Relaxed structures from a DFT study of Mg at the coincidence interface of Cu(111) with Ru(0001)

They can include metastable forms and reference structures, such as a clean host or a free molecule. Learned potentials proposed many of the starting structures, and made any amorphous part.

A periodic cell (Cu90MgRu48), relaxed in r2SCAN with the first 25 atoms held:
139
Lattice="8.8487 2.1895 0 -6.3205 6.5684 0 0 0 23.3596" pbc="T T T"
Ru 1.865 1.82 19.224
Ru -0.64 2.51 19.224
Ru 6.286 2.876 19.211
Ru 3.736 3.631 19.201
Ru 1.248 4.398 19.211
Ru -1.245 5.075 19.206
Ru 5.706 5.415 19.201
Ru -3.764 5.81 19.211
Ru 3.176 6.228 19.201
Ru -6.305 6.564 19.224
Ru 0.625 6.946 19.206
Ru -1.931 7.631 19.206
Cu 0.414 1.442 21.442
Cu 3.009 1.428 21.478
Cu 5.542 1.465 21.459
Cu 1.751 3.516 21.503
Cu -0.872 3.696 21.478
Cu 6.797 3.752 21.503
Cu 0.398 5.747 21.459
Cu -4.779 5.815 21.503
Cu -2.171 5.871 21.459
Cu 1.633 7.959 21.478
Cu 4.341 3.645 21.597
Cu -3.459 3.742 21.597
Cu 2.886 5.696 21.597
Cu 1.693 0.729 0.173
Cu -2.111 2.915 0.218
Cu 0.404 2.887 0.174
Cu 2.973 2.893 0.22
Cu 5.534 2.886 0.228
Cu 8.028 2.881 0.172
Cu 1.654 5.044 0.232
Cu -3.385 5.135 0.232
Cu -0.867 5.093 0.189
Cu 0.432 7.245 0.186
Cu -2.082 7.294 0.188
Cu 2.941 7.258 0.219
Cu 4.217 5.085 0.278
Cu -0.831 2.147 2.252
Cu 6.778 2.142 2.256
Cu 1.695 2.166 2.257
Cu 4.239 2.165 2.268
Cu 0.415 4.336 2.264
Cu 2.956 4.343 2.293
Cu 5.499 4.341 2.288
Cu -2.101 4.351 2.269
Cu -5.87 6.541 2.252
Cu -0.825 6.536 2.252
Cu 1.704 6.525 2.269
Cu 4.231 6.546 2.291
Cu -3.35 6.562 2.263
Cu 0.451 1.425 4.322
Cu 2.978 1.435 4.324
Cu 5.513 1.418 4.31
Cu -3.343 3.606 4.337
Cu -0.821 3.598 4.324
Cu 1.703 3.612 4.338
Cu 4.239 3.612 4.341
Cu 6.775 3.594 4.322
Cu -4.595 5.813 4.328
Cu -2.076 5.802 4.314
Cu 0.45 5.794 4.315
Cu 2.98 5.802 4.343
Cu 1.733 7.988 4.313
Cu 0.484 7.258 6.348
Cu 1.73 0.704 6.388
Cu -2.07 2.838 6.377
Cu 0.452 2.875 6.407
Cu 2.974 2.889 6.401
Cu 5.51 2.864 6.381
Cu 8.061 2.867 6.386
Cu -3.318 5.058 6.38
Cu -0.801 5.051 6.364
Cu 1.723 5.071 6.396
Cu 4.253 5.064 6.409
Cu -2.066 7.256 6.36
Cu 3.021 7.265 6.388
Cu 4.216 2.133 8.428
Cu 6.79 2.145 8.415
Cu -2.041 4.249 8.402
Cu -3.319 6.508 8.417
Cu -0.761 6.525 8.363
Cu 1.79 6.56 8.418
Cu -0.791 2.106 8.478
Cu 1.72 2.156 8.492
Cu 0.474 4.344 8.466
Cu 5.504 4.293 8.464
Cu 2.993 4.354 8.481
Cu -5.821 6.53 8.47
Cu 4.307 6.515 8.478
Cu 5.463 1.431 10.399
Cu 0.634 5.9 10.438
Cu 2.949 1.298 10.53
Cu -0.631 3.513 10.54
Cu 6.732 3.611 10.54
Mg -1.935 5.643 10.504
Cu -4.598 5.734 10.547
Cu 1.677 8.101 10.507
Cu 0.492 1.38 10.588
Cu -3.304 3.488 10.567
Cu 4.191 3.539 10.565
Cu 1.794 3.633 10.562
Cu 3.058 5.846 10.57
Ru 3.386 2.196 12.83
Ru 0.818 2.882 12.812
Ru 7.817 3.252 12.81
Ru -1.724 3.64 12.818
Ru 5.292 4.003 12.825
Ru 2.729 4.694 12.83
Ru 0.173 5.417 12.829
Ru 4.613 6.56 12.817
Ru -4.848 6.927 12.814
Ru 2.109 7.235 12.818
Ru -0.394 8.005 12.834
Ru -2.364 6.242 12.907
Ru 1.889 1.81 14.942
Ru -0.645 2.532 14.94
Ru 6.316 2.903 14.935
Ru 1.257 4.357 14.935
Ru -1.277 5.081 14.935
Ru 0.63 6.908 14.914
Ru -1.896 7.66 14.943
Ru 2.523 8.732 14.936
Ru 3.788 3.64 14.956
Ru 5.673 5.452 14.958
Ru -3.81 5.813 14.964
Ru 3.158 6.179 14.957
Ru 3.361 2.171 17.101
Ru 0.831 2.906 17.097
Ru 7.786 3.259 17.099
Ru -1.69 3.627 17.101
Ru 5.257 3.986 17.117
Ru 2.726 4.732 17.115
Ru 0.201 5.462 17.078
Ru -2.316 6.186 17.083
Ru 4.636 6.547 17.12
Ru -4.85 6.917 17.102
Ru 2.098 7.282 17.098
Ru -0.426 8.003 17.081

A periodic cell (Cu90MgRu48), relaxed in r2SCAN with the first 25 atoms held:
139
Lattice="8.8487 2.1895 0 -6.3205 6.5684 0 0 0 23.3596" pbc="T T T"
Ru 1.865 1.82 19.224
Ru -0.64 2.51 19.224
Ru 6.286 2.876 19.211
Ru 3.736 3.631 19.201
Ru 1.248 4.398 19.211
Ru -1.245 5.075 19.206
Ru 5.706 5.415 19.201
Ru -3.764 5.81 19.211
Ru 3.176 6.228 19.201
Ru -6.305 6.564 19.224
Ru 0.625 6.946 19.206
Ru -1.931 7.631 19.206
Cu 0.414 1.442 21.442
Cu 3.009 1.428 21.478
Cu 5.542 1.465 21.459
Cu 1.751 3.516 21.503
Cu -0.872 3.696 21.478
Cu 6.797 3.752 21.503
Cu 0.398 5.747 21.459
Cu -4.779 5.815 21.503
Cu -2.171 5.871 21.459
Cu 1.633 7.959 21.478
Cu 4.341 3.645 21.597
Cu -3.459 3.742 21.597
Cu 2.886 5.696 21.597
Cu 1.685 0.738 0.174
Cu -2.118 2.923 0.218
Cu 0.396 2.897 0.174
Cu 2.965 2.902 0.22
Cu 5.525 2.895 0.229
Cu 8.02 2.891 0.173
Cu -3.392 5.144 0.23
Cu -0.875 5.102 0.186
Cu 1.646 5.054 0.231
Cu -2.09 7.304 0.187
Cu 0.424 7.255 0.187
Cu 2.934 7.269 0.218
Cu 4.209 5.094 0.277
Cu -0.839 6.553 2.249
Cu -0.844 2.164 2.255
Cu 1.679 2.184 2.259
Cu 4.223 2.181 2.268
Cu 6.762 2.162 2.258
Cu -2.114 4.369 2.267
Cu 0.401 4.354 2.264
Cu 2.941 4.362 2.29
Cu 5.485 4.358 2.287
Cu 1.69 6.546 2.265
Cu -5.885 6.559 2.255
Cu -3.365 6.58 2.262
Cu 4.218 6.564 2.288
Cu 0.431 1.448 4.332
Cu 5.489 1.441 4.308
Cu 2.954 1.459 4.327
Cu -3.361 3.632 4.332
Cu -0.84 3.624 4.323
Cu 1.682 3.638 4.337
Cu 4.216 3.636 4.336
Cu 6.754 3.623 4.327
Cu -4.617 5.839 4.327
Cu -2.097 5.827 4.31
Cu 0.433 5.824 4.309
Cu 2.96 5.831 4.335
Cu 1.705 8.018 4.315
Cu -0.814 5.091 6.349
Cu 1.706 0.731 6.406
Cu -2.094 2.884 6.385
Cu 0.426 2.905 6.412
Cu 2.946 2.921 6.4
Cu 5.482 2.888 6.369
Cu 8.028 2.909 6.401
Cu -3.346 5.093 6.373
Cu 1.705 5.107 6.391
Cu 4.226 5.095 6.391
Cu -2.099 7.285 6.364
Cu 0.45 7.291 6.356
Cu 2.978 7.307 6.376
Cu 4.181 2.168 8.422
Cu 6.751 2.177 8.428
Cu -2.046 4.344 8.391
Cu 5.479 4.319 8.427
Cu 0.467 4.384 8.448
Cu -3.347 6.523 8.448
Cu -0.807 6.56 8.366
Cu 1.739 6.598 8.423
Cu 4.237 6.562 8.427
Cu -0.836 2.173 8.509
Cu 1.69 2.189 8.498
Cu 2.977 4.394 8.485
Cu -5.866 6.578 8.481
Cu 5.393 1.444 10.415
Cu -1.957 5.78 10.416
Cu 0.504 5.954 10.433
Cu 2.909 1.306 10.531
Cu 1.652 8.115 10.52
Cu 0.433 1.458 10.597
Mg -3.294 3.589 10.568
Cu 4.156 3.553 10.565
Cu 6.705 3.595 10.552
Cu -0.649 3.676 10.551
Cu 1.767 3.669 10.559
Cu -4.643 5.784 10.55
Cu 2.947 5.896 10.57
Ru 1.473 0.364 12.819
Ru 3.394 2.186 12.829
Ru 0.82 2.882 12.816
Ru 7.82 3.245 12.816
Ru 5.292 3.989 12.836
Ru 2.744 4.689 12.823
Ru 0.186 5.406 12.831
Ru -2.35 6.205 12.828
Ru 2.112 7.237 12.826
Ru -0.384 8.001 12.832
Ru -1.7 3.624 12.85
Ru 4.591 6.571 12.866
Ru 1.895 1.807 14.944
Ru -0.64 2.526 14.949
Ru 6.319 2.895 14.941
Ru 1.262 4.354 14.938
Ru -1.277 5.087 14.924
Ru 0.632 6.904 14.92
Ru -1.897 7.647 14.918
Ru 2.528 8.729 14.945
Ru 3.787 3.633 14.961
Ru 5.676 5.446 14.958
Ru -3.797 5.819 14.953
Ru 3.157 6.172 14.972
Ru 3.365 2.166 17.1
Ru 0.835 2.903 17.099
Ru 7.787 3.257 17.099
Ru -1.688 3.628 17.1
Ru 5.258 3.984 17.117
Ru 2.728 4.729 17.117
Ru 0.2 5.459 17.077
Ru -2.314 6.185 17.079
Ru 4.64 6.548 17.119
Ru -4.845 6.915 17.102
Ru 2.098 7.28 17.101
Ru -0.429 7.998 17.079

A periodic cell (Cu90MgRu48), relaxed in r2SCAN with the first 25 atoms held:
139
Lattice="8.8487 2.1895 0 -6.3205 6.5684 0 0 0 23.3596" pbc="T T T"
Ru 1.865 1.82 19.224
Ru -0.64 2.51 19.224
Ru 6.286 2.876 19.211
Ru 3.736 3.631 19.201
Ru 1.248 4.398 19.211
Ru -1.245 5.075 19.206
Ru 5.706 5.415 19.201
Ru -3.764 5.81 19.211
Ru 3.176 6.228 19.201
Ru -6.305 6.564 19.224
Ru 0.625 6.946 19.206
Ru -1.931 7.631 19.206
Cu 0.414 1.442 21.442
Cu 3.009 1.428 21.478
Cu 5.542 1.465 21.459
Cu 1.751 3.516 21.503
Cu -0.872 3.696 21.478
Cu 6.797 3.752 21.503
Cu 0.398 5.747 21.459
Cu -4.779 5.815 21.503
Cu -2.171 5.871 21.459
Cu 1.633 7.959 21.478
Cu 4.341 3.645 21.597
Cu -3.459 3.742 21.597
Cu 2.886 5.696 21.597
Cu 1.696 0.732 0.172
Cu -2.108 2.92 0.219
Cu 0.406 2.892 0.174
Cu 2.975 2.898 0.218
Cu 5.537 2.892 0.228
Cu 8.031 2.886 0.172
Cu 1.655 5.05 0.232
Cu -3.382 5.139 0.232
Cu -0.865 5.099 0.189
Cu -2.08 7.299 0.187
Cu 0.433 7.251 0.188
Cu 2.943 7.262 0.218
Cu 4.22 5.09 0.277
Cu -0.825 2.157 2.255
Cu 1.699 2.174 2.252
Cu 4.245 2.175 2.264
Cu 6.783 2.155 2.259
Cu 0.418 4.346 2.264
Cu -2.096 4.361 2.273
Cu 2.96 4.354 2.287
Cu 5.505 4.353 2.288
Cu -5.865 6.549 2.252
Cu -0.822 6.547 2.253
Cu 1.707 6.536 2.267
Cu -3.345 6.571 2.263
Cu 4.237 6.554 2.29
Cu 0.461 1.434 4.322
Cu 2.989 1.45 4.317
Cu 5.519 1.437 4.31
Cu -3.334 3.622 4.344
Cu -0.815 3.613 4.329
Cu 1.707 3.622 4.327
Cu 4.244 3.63 4.332
Cu 6.784 3.616 4.328
Cu -4.587 5.823 4.326
Cu -2.07 5.817 4.321
Cu 0.453 5.81 4.314
Cu 2.986 5.816 4.336
Cu 1.735 8.002 4.314
Cu 1.76 0.717 6.38
Cu -2.058 2.869 6.403
Cu 0.461 2.881 6.401
Cu 2.984 2.909 6.388
Cu 5.514 2.899 6.368
Cu 8.07 2.887 6.387
Cu -3.308 5.077 6.394
Cu -0.793 5.07 6.373
Cu 1.73 5.079 6.375
Cu 4.259 5.087 6.406
Cu -2.05 7.279 6.368
Cu 0.483 7.275 6.352
Cu 3.024 7.282 6.378
Cu 4.23 2.176 8.417
Cu 6.767 2.177 8.395
Cu -2.025 4.302 8.444
Cu 0.493 4.342 8.441
Cu -3.271 6.522 8.44
Cu -0.755 6.537 8.389
Cu -5.775 6.56 8.436
Cu 1.784 6.557 8.393
Cu -0.783 2.124 8.5
Cu 1.745 2.175 8.475
Cu 5.511 4.343 8.472
Cu 3.002 4.376 8.475
Cu 4.297 6.542 8.477
Cu 5.399 1.409 10.412
Cu -1.911 5.707 10.448
Cu 0.573 5.858 10.423
Cu 2.965 1.316 10.515
Cu -0.654 3.616 10.543
Cu -4.47 5.756 10.549
Mg 1.719 8.128 10.539
Cu 0.524 1.488 10.581
Cu -3.252 3.603 10.574
Cu 4.208 3.578 10.561
Cu 1.807 3.66 10.558
Cu 6.704 3.681 10.557
Cu 3.077 5.86 10.58
Ru -1.03 1.071 12.824
Ru 3.387 2.188 12.824
Ru 0.819 2.889 12.814
Ru -1.718 3.631 12.826
Ru 5.294 4.003 12.83
Ru 2.735 4.688 12.831
Ru 0.177 5.42 12.833
Ru -2.356 6.22 12.83
Ru 4.607 6.55 12.829
Ru -4.862 6.927 12.801
Ru -0.387 8.004 12.837
Ru 2.115 7.209 12.882
Ru 1.89 1.806 14.936
Ru -0.643 2.533 14.948
Ru 6.315 2.898 14.937
Ru 1.257 4.355 14.939
Ru -1.283 5.086 14.922
Ru -3.803 5.815 14.941
Ru 0.622 6.905 14.934
Ru -1.903 7.648 14.921
Ru 2.527 8.734 14.947
Ru 3.788 3.634 14.955
Ru 5.675 5.448 14.96
Ru 3.163 6.173 14.979
Ru 3.362 2.167 17.098
Ru 0.833 2.902 17.097
Ru 7.785 3.257 17.101
Ru -1.69 3.628 17.099
Ru 5.257 3.984 17.118
Ru 2.726 4.727 17.117
Ru 0.197 5.457 17.079
Ru -2.317 6.185 17.078
Ru 4.64 6.549 17.12
Ru -4.845 6.914 17.1
Ru 2.097 7.281 17.103
Ru -0.432 8.001 17.081

A periodic cell (Cu90MgRu48), relaxed in r2SCAN with the first 25 atoms held:
139
Lattice="8.8487 2.1895 0 -6.3205 6.5684 0 0 0 23.3596" pbc="T T T"
Ru 1.865 1.82 19.224
Ru -0.64 2.51 19.224
Ru 6.286 2.876 19.211
Ru 3.736 3.631 19.201
Ru 1.248 4.398 19.211
Ru -1.245 5.075 19.206
Ru 5.706 5.415 19.201
Ru -3.764 5.81 19.211
Ru 3.176 6.228 19.201
Ru -6.305 6.564 19.224
Ru 0.625 6.946 19.206
Ru -1.931 7.631 19.206
Cu 0.414 1.442 21.442
Cu 3.009 1.428 21.478
Cu 5.542 1.465 21.459
Cu 1.751 3.516 21.503
Cu -0.872 3.696 21.478
Cu 6.797 3.752 21.503
Cu 0.398 5.747 21.459
Cu -4.779 5.815 21.503
Cu -2.171 5.871 21.459
Cu 1.633 7.959 21.478
Cu 4.341 3.645 21.597
Cu -3.459 3.742 21.597
Cu 2.886 5.696 21.597
Cu 1.69 0.74 0.172
Cu -2.113 2.926 0.218
Cu 0.4 2.9 0.175
Cu 2.97 2.905 0.219
Cu 5.531 2.898 0.229
Cu 8.025 2.894 0.172
Cu -3.388 5.146 0.23
Cu -0.87 5.105 0.189
Cu 1.65 5.057 0.233
Cu -2.085 7.305 0.186
Cu 0.428 7.258 0.188
Cu 2.937 7.27 0.219
Cu 4.213 5.096 0.276
Cu -0.836 2.171 2.256
Cu 1.688 2.189 2.255
Cu 4.233 2.186 2.264
Cu 6.773 2.168 2.258
Cu -2.107 4.374 2.269
Cu 0.408 4.36 2.267
Cu 2.949 4.366 2.289
Cu 5.493 4.365 2.285
Cu 1.696 6.55 2.27
Cu -5.877 6.564 2.252
Cu -3.356 6.584 2.26
Cu -0.831 6.559 2.253
Cu 4.225 6.568 2.288
Cu 0.443 1.458 4.324
Cu 2.969 1.466 4.318
Cu 5.508 1.456 4.309
Cu -3.351 3.639 4.336
Cu -0.831 3.635 4.331
Cu 1.692 3.647 4.336
Cu 4.229 3.641 4.331
Cu 6.764 3.637 4.325
Cu -4.605 5.843 4.322
Cu -2.085 5.835 4.314
Cu 0.44 5.831 4.321
Cu 2.969 5.835 4.336
Cu 1.72 8.024 4.317
Cu 1.723 0.739 6.385
Cu -2.083 2.901 6.401
Cu 0.44 2.918 6.408
Cu 2.959 2.926 6.39
Cu 5.502 2.915 6.38
Cu 8.039 2.925 6.381
Cu -3.329 5.102 6.375
Cu -0.813 5.1 6.375
Cu 1.713 5.117 6.395
Cu 4.239 5.093 6.386
Cu -2.066 7.305 6.35
Cu 0.471 7.305 6.364
Cu 3.001 7.307 6.379
Cu 4.211 2.203 8.414
Cu 6.766 2.207 8.426
Cu -2.059 4.346 8.447
Cu 4.279 6.536 8.425
Cu -5.86 6.595 8.437
Cu -3.296 6.564 8.403
Cu -0.776 6.578 8.379
Cu 1.777 6.614 8.44
Cu -0.814 2.185 8.494
Cu 1.703 2.192 8.486
Cu 0.471 4.397 8.457
Cu 2.976 4.391 8.469
Cu 5.494 4.362 8.473
Cu 5.405 1.468 10.414
Cu -1.9 5.766 10.431
Cu 0.563 5.961 10.449
Cu 2.958 1.395 10.502
Cu -0.664 3.674 10.545
Cu 1.623 8.15 10.518
Cu 0.437 1.482 10.595
Cu -3.239 3.586 10.581
Cu 4.19 3.631 10.562
Cu 1.766 3.67 10.557
Cu 6.716 3.663 10.55
Mg -4.559 5.78 10.563
Cu 3.013 5.85 10.564
Ru 3.391 2.192 12.83
Ru 0.822 2.883 12.815
Ru 7.82 3.238 12.811
Ru -1.717 3.626 12.827
Ru 5.296 4 12.829
Ru 2.735 4.689 12.833
Ru 0.181 5.41 12.833
Ru -2.352 6.212 12.828
Ru 2.115 7.233 12.813
Ru -0.382 7.993 12.832
Ru 1.47 0.39 12.857
Ru 4.611 6.53 12.854
Ru -0.643 2.528 14.94
Ru 6.317 2.895 14.933
Ru 1.26 4.356 14.941
Ru -1.28 5.083 14.921
Ru -3.799 5.812 14.944
Ru 0.631 6.903 14.923
Ru -1.898 7.647 14.917
Ru 2.522 8.725 14.948
Ru 1.895 1.809 14.953
Ru 3.789 3.634 14.959
Ru 5.677 5.445 14.967
Ru 3.156 6.175 14.969
Ru 3.365 2.166 17.099
Ru 0.832 2.904 17.099
Ru 7.786 3.257 17.1
Ru -1.688 3.627 17.099
Ru 5.258 3.981 17.119
Ru 2.727 4.729 17.118
Ru 0.199 5.458 17.076
Ru -2.315 6.184 17.079
Ru 4.638 6.548 17.12
Ru -4.846 6.912 17.102
Ru 2.098 7.279 17.1
Ru -0.43 7.999 17.077

A periodic cell (Cu90MgRu48), relaxed in r2SCAN with the first 25 atoms held:
139
Lattice="8.8487 2.1895 0 -6.3205 6.5684 0 0 0 23.3596" pbc="T T T"
Ru 1.865 1.82 19.224
Ru -0.64 2.51 19.224
Ru 6.286 2.876 19.211
Ru 3.736 3.631 19.201
Ru 1.248 4.398 19.211
Ru -1.245 5.075 19.206
Ru 5.706 5.415 19.201
Ru -3.764 5.81 19.211
Ru 3.176 6.228 19.201
Ru -6.305 6.564 19.224
Ru 0.625 6.946 19.206
Ru -1.931 7.631 19.206
Cu 0.414 1.442 21.442
Cu 3.009 1.428 21.478
Cu 5.542 1.465 21.459
Cu 1.751 3.516 21.503
Cu -0.872 3.696 21.478
Cu 6.797 3.752 21.503
Cu 0.398 5.747 21.459
Cu -4.779 5.815 21.503
Cu -2.171 5.871 21.459
Cu 1.633 7.959 21.478
Cu 4.341 3.645 21.597
Cu -3.459 3.742 21.597
Cu 2.886 5.696 21.597
Cu 1.686 0.737 0.172
Cu -2.117 2.925 0.217
Cu 0.397 2.897 0.173
Cu 2.967 2.901 0.217
Cu 5.528 2.895 0.229
Cu 8.021 2.89 0.172
Cu -3.392 5.144 0.229
Cu -0.874 5.103 0.188
Cu 1.647 5.054 0.231
Cu -2.088 7.303 0.188
Cu 0.424 7.255 0.188
Cu 2.933 7.267 0.217
Cu 4.211 5.094 0.276
Cu -0.843 2.166 2.251
Cu 1.682 2.184 2.251
Cu 4.227 2.182 2.267
Cu 6.765 2.162 2.261
Cu -2.114 4.371 2.268
Cu 0.402 4.356 2.262
Cu 2.944 4.361 2.286
Cu 5.488 4.361 2.285
Cu 1.689 6.544 2.268
Cu -5.885 6.557 2.252
Cu -3.364 6.579 2.261
Cu -0.839 6.555 2.255
Cu 4.217 6.564 2.286
Cu 0.433 1.448 4.315
Cu 5.494 1.447 4.317
Cu 2.959 1.46 4.318
Cu -3.363 3.637 4.333
Cu -0.841 3.629 4.32
Cu 1.685 3.639 4.326
Cu 4.226 3.64 4.332
Cu 6.757 3.627 4.325
Cu -4.617 5.836 4.325
Cu -2.098 5.831 4.318
Cu 0.429 5.823 4.319
Cu 2.961 5.824 4.333
Cu 1.708 8.013 4.318
Cu 1.708 0.73 6.381
Cu -2.101 2.896 6.378
Cu 0.43 2.907 6.383
Cu 2.963 2.927 6.376
Cu 5.495 2.906 6.386
Cu 8.034 2.903 6.381
Cu -3.349 5.098 6.387
Cu -0.829 5.089 6.369
Cu 1.7 5.102 6.388
Cu 4.23 5.098 6.402
Cu -2.092 7.295 6.367
Cu 0.451 7.29 6.367
Cu 2.986 7.284 6.377
Cu -0.843 2.178 8.439
Cu 1.719 2.204 8.436
Cu 4.203 2.194 8.422
Cu 6.765 2.191 8.435
Cu -2.077 4.333 8.431
Cu 0.454 4.371 8.443
Cu -5.856 6.54 8.437
Cu -3.349 6.548 8.436
Cu -0.814 6.56 8.381
Cu 1.74 6.583 8.429
Cu 2.969 4.396 8.473
Cu 5.478 4.356 8.472
Cu 4.262 6.547 8.473
Cu 5.403 1.446 10.416
Cu -1.998 5.752 10.425
Cu 0.5 5.938 10.433
Cu 2.978 1.327 10.512
Cu -0.711 3.703 10.528
Cu 1.614 8.089 10.52
Mg 0.449 1.452 10.579
Cu -3.281 3.587 10.574
Cu 4.15 3.616 10.569
Cu 6.663 3.638 10.553
Cu 1.749 3.73 10.556
Cu -4.539 5.747 10.556
Cu 3.001 5.914 10.577
Ru 3.383 2.19 12.824
Ru 0.825 2.903 12.841
Ru 7.799 3.236 12.838
Ru -1.714 3.619 12.825
Ru 5.291 3.997 12.829
Ru 2.735 4.693 12.83
Ru 0.188 5.41 12.832
Ru -2.347 6.207 12.833
Ru 4.612 6.555 12.831
Ru -4.834 6.916 12.842
Ru 2.117 7.243 12.824
Ru -0.385 8.003 12.833
Ru 1.895 1.806 14.946
Ru -0.643 2.529 14.947
Ru 6.314 2.897 14.945
Ru 1.263 4.356 14.948
Ru -1.278 5.082 14.918
Ru 0.633 6.904 14.918
Ru -1.899 7.647 14.915
Ru 2.527 8.728 14.948
Ru 3.789 3.633 14.959
Ru 5.676 5.447 14.96
Ru -3.798 5.812 14.95
Ru 3.161 6.175 14.963
Ru 3.365 2.166 17.1
Ru 0.834 2.902 17.101
Ru 7.788 3.257 17.102
Ru -1.688 3.628 17.1
Ru 5.257 3.984 17.117
Ru 2.729 4.73 17.116
Ru 0.199 5.46 17.076
Ru -2.313 6.184 17.078
Ru 4.639 6.547 17.119
Ru -4.845 6.914 17.103
Ru 2.099 7.279 17.1
Ru -0.43 7.998 17.078

A periodic cell (Cu90MgRu48), relaxed in r2SCAN with the first 25 atoms held:
139
Lattice="8.8487 2.1895 0 -6.3205 6.5684 0 0 0 23.3596" pbc="T T T"
Ru 1.865 1.82 19.224
Ru -0.64 2.51 19.224
Ru 6.286 2.876 19.211
Ru 3.736 3.631 19.201
Ru 1.248 4.398 19.211
Ru -1.245 5.075 19.206
Ru 5.706 5.415 19.201
Ru -3.764 5.81 19.211
Ru 3.176 6.228 19.201
Ru -6.305 6.564 19.224
Ru 0.625 6.946 19.206
Ru -1.931 7.631 19.206
Cu 0.414 1.442 21.442
Cu 3.009 1.428 21.478
Cu 5.542 1.465 21.459
Cu 1.751 3.516 21.503
Cu -0.872 3.696 21.478
Cu 6.797 3.752 21.503
Cu 0.398 5.747 21.459
Cu -4.779 5.815 21.503
Cu -2.171 5.871 21.459
Cu 1.633 7.959 21.478
Cu 4.341 3.645 21.597
Cu -3.459 3.742 21.597
Cu 2.886 5.696 21.597
Cu 1.683 0.738 0.172
Cu -2.12 2.926 0.219
Cu 0.393 2.898 0.174
Cu 2.963 2.902 0.217
Cu 5.525 2.897 0.228
Cu 8.018 2.892 0.173
Cu -3.395 5.145 0.23
Cu -0.878 5.104 0.19
Cu 1.643 5.055 0.232
Cu -2.092 7.304 0.189
Cu 0.421 7.257 0.188
Cu 2.93 7.268 0.218
Cu 4.206 5.096 0.275
Cu -0.85 2.169 2.254
Cu 1.675 2.185 2.252
Cu 4.224 2.185 2.263
Cu 6.758 2.166 2.26
Cu -2.12 4.373 2.273
Cu 0.395 4.357 2.267
Cu 2.936 4.359 2.285
Cu 5.477 4.365 2.285
Cu 1.682 6.546 2.268
Cu -5.891 6.56 2.25
Cu -3.369 6.58 2.261
Cu -0.845 6.557 2.257
Cu 4.211 6.565 2.287
Cu 0.422 1.452 4.317
Cu 2.958 1.466 4.308
Cu 5.489 1.452 4.317
Cu -3.374 3.642 4.342
Cu -0.852 3.631 4.332
Cu 1.671 3.636 4.332
Cu 4.211 3.641 4.336
Cu 6.739 3.638 4.319
Cu -4.627 5.839 4.321
Cu -2.107 5.833 4.322
Cu 0.419 5.826 4.323
Cu 2.948 5.82 4.325
Cu 1.699 8.017 4.314
Cu 1.717 0.747 6.363
Cu -2.114 2.9 6.397
Cu 0.411 2.899 6.41
Cu 2.94 2.928 6.389
Cu 5.474 2.912 6.386
Cu 7.998 2.919 6.367
Cu -3.367 5.107 6.396
Cu -0.841 5.095 6.375
Cu 1.684 5.097 6.386
Cu 4.216 5.097 6.403
Cu -2.093 7.303 6.366
Cu 0.447 7.3 6.375
Cu 2.973 7.274 6.361
Cu 4.163 2.203 8.429
Cu -2.086 4.342 8.439
Cu -3.301 6.555 8.441
Cu -0.819 6.567 8.392
Cu 1.707 6.552 8.43
Cu -0.869 2.202 8.497
Cu 6.693 2.182 8.454
Cu 1.687 2.25 8.49
Cu 5.467 4.345 8.477
Cu 0.428 4.386 8.453
Cu 2.957 4.409 8.478
Cu 4.279 6.52 8.484
Mg -5.863 6.564 8.517
Cu 5.319 1.456 10.445
Cu -2.004 5.737 10.438
Cu 0.478 5.968 10.448
Cu 2.864 1.347 10.514
Cu -0.701 3.669 10.541
Cu 0.412 1.482 10.634
Cu -3.296 3.593 10.58
Cu 4.139 3.636 10.571
Cu 1.73 3.714 10.565
Cu 6.684 3.666 10.555
Cu -4.541 5.751 10.603
Cu 2.97 5.933 10.573
Cu 1.568 8.14 10.587
Ru 1.471 0.367 12.821
Ru 3.4 2.187 12.822
Ru 0.827 2.883 12.826
Ru 7.818 3.242 12.82
Ru -1.715 3.625 12.831
Ru 5.295 4 12.828
Ru 2.741 4.69 12.829
Ru 0.189 5.405 12.837
Ru -2.343 6.211 12.838
Ru 4.611 6.548 12.842
Ru 2.12 7.233 12.838
Ru -0.374 7.998 12.838
Ru 1.898 1.806 14.942
Ru -0.639 2.528 14.945
Ru 6.318 2.896 14.94
Ru 1.265 4.353 14.943
Ru -1.276 5.083 14.92
Ru -3.797 5.814 14.943
Ru 0.635 6.902 14.925
Ru -1.896 7.647 14.92
Ru 2.529 8.729 14.946
Ru 3.791 3.631 14.958
Ru 5.678 5.445 14.962
Ru 3.164 6.172 14.97
Ru 3.366 2.165 17.1
Ru 0.835 2.902 17.099
Ru 7.788 3.257 17.099
Ru -1.687 3.627 17.1
Ru 5.259 3.983 17.118
Ru 2.729 4.728 17.117
Ru 0.2 5.457 17.078
Ru -2.314 6.184 17.079
Ru 4.64 6.548 17.119
Ru -4.844 6.913 17.101
Ru 2.1 7.279 17.101
Ru -0.428 7.999 17.079
